Relaxed crystal structures

SrCrO2 (P4/mmm), relaxed in PBE0:
{"group": "P4/mmm", "cell": {"a": 3.986, "c": 3.423}, "sites": [["Sr", "1d", 0.5, 0.5, 0.5], ["Cr", "1a", 0, 0, 0], ["O", "2f", 0, 0.5, 0]]}

Sr3Cr4O7 (Cmmm), relaxed in r2SCAN+U:
{"group": "Cmmm", "cell": {"a": 3.989, "b": 27.97, "c": 3.427}, "sites": [["Sr", "2c", 0.5, 0, 0.5], ["Sr", "4j", 0, 0.3567, 0.5], ["Cr", "4i", 0, 0.0713, 0], ["Cr", "4i", 0, 0.2136, 0], ["O", "2a", 0, 0, 0], ["O", "4i", 0, 0.1424, 0], ["O", "4i", 0, 0.2845, 0], ["O", "4i", 0, 0.4283, 0]]}
